Relaxed structures: R-3m Bi2Te2Se(0001) on R-3m Ge4As2Te7(0001)

1 cell of Bi2Te2Se(0001) on 1 of Ge4As2Te7(0001), with [11-20] along [1-210]; the film is strained by −3.8% and −3.8% in the plane and +5.2% along its normal. The learned potential PET-MAD placed the film on the substrate, for up to three pairs of terminations. DFT then relaxed up to 6 Å on each side of the interface, with the rest of the substrate held and the rest of the film rigid, and the same atoms of each slab alone.

The interface (2 As, 6 Bi, 4 Ge, 3 Se and 13 Te atoms), relaxed in r2SCAN+rVV10:
28
Lattice="4.1423 0 0 -2.0711 3.5873 0 0 0 67.2" pbc="T T F"
Te 0.001 0.001 7.128
As 0.001 2.392 8.664
Te 2.075 1.198 10.5
Ge 0 0 12.165
Te 0 2.392 13.96
Ge 2.071 1.196 15.673
Te 0 0 17.434
Ge 0 2.392 19.194
Te 2.071 1.196 20.907
Ge 0 0 22.703
Te -0.006 2.397 24.371
As 2.073 1.196 26.213
Te 4.128 0.01 27.741
Te -0.065 2.399 30.875
Bi 2.005 1.202 32.712
Se 4.074 0.007 34.627
Bi -0.071 2.398 36.546
Te 1.999 1.202 38.383
Te 4.07 0.006 41.703
Bi -0.071 2.398 43.539
Se 1.998 1.201 45.47
Bi 4.071 0.007 47.397
Te -0.072 2.397 49.234
Te 1.999 1.202 52.554
Bi 4.071 0.007 54.39
Se -0.069 2.399 56.312
Bi 2.006 1.207 58.239
Te 4.079 0.01 60.072

The strained slab of R-3m Bi2Te2Se(0001) alone (6 Bi, 3 Se and 6 Te atoms), relaxed in r2SCAN+rVV10:
15
Lattice="4.1423 0 0 -2.0711 3.5873 0 0 0 43.2" pbc="T T F"
Te -0.076 2.401 7.008
Bi 1.995 1.206 8.83
Se 4.069 0.008 10.755
Bi -0.071 2.398 12.678
Te 1.999 1.202 14.514
Te 4.07 0.006 17.834
Bi -0.071 2.398 19.671
Se 1.998 1.201 21.601
Bi 4.071 0.007 23.529
Te -0.072 2.397 25.365
Te 1.999 1.202 28.685
Bi 4.071 0.007 30.521
Se -0.069 2.399 32.443
Bi 2.006 1.207 34.371
Te 4.079 0.01 36.204
